Relaxed crystal structures

NbZn2Al (P4/mmm), relaxed in r2SCAN:
{"group": "P4/mmm", "cell": {"a": 3.891, "c": 3.969}, "sites": [["Nb", "1a", 0, 0, 0], ["Zn", "2e", 0, 0.5, 0.5], ["Al", "1c", 0.5, 0.5, 0]]}

NbZnAl2 (P4/mmm), relaxed in r2SCAN:
{"group": "P4/mmm", "cell": {"a": 3.981, "c": 3.863}, "sites": [["Nb", "1a", 0, 0, 0], ["Al", "2e", 0, 0.5, 0.5], ["Zn", "1c", 0.5, 0.5, 0]]}

Nb5Al3 (I4/mcm), relaxed in r2SCAN:
{"group": "I4/mcm", "cell": {"a": 10.429, "c": 5.061}, "sites": [["Nb", "4b", 0, 0.5, 0.25], ["Nb", "16k", 0.0751, 0.2212, 0], ["Al", "4a", 0, 0, 0.25], ["Al", "8h", 0.1661, 0.6661, 0]]}

Nb4ReAl3 (I4/mcm), relaxed in r2SCAN:
{"group": "I4/mcm", "cell": {"a": 10.196, "c": 5.091}, "sites": [["Re", "4b", 0, 0.5, 0.25], ["Nb", "16k", 0.0764, 0.2265, 0], ["Al", "4a", 0, 0, 0.25], ["Al", "8h", 0.1618, 0.6618, 0]]}

Ir2NbAl (P4/mmm), relaxed in r2SCAN:
{"group": "P4/mmm", "cell": {"a": 2.895, "c": 6.986}, "sites": [["Ir", "2g", 0, 0, 0.2741], ["Nb", "1c", 0.5, 0.5, 0], ["Al", "1d", 0.5, 0.5, 0.5]]}
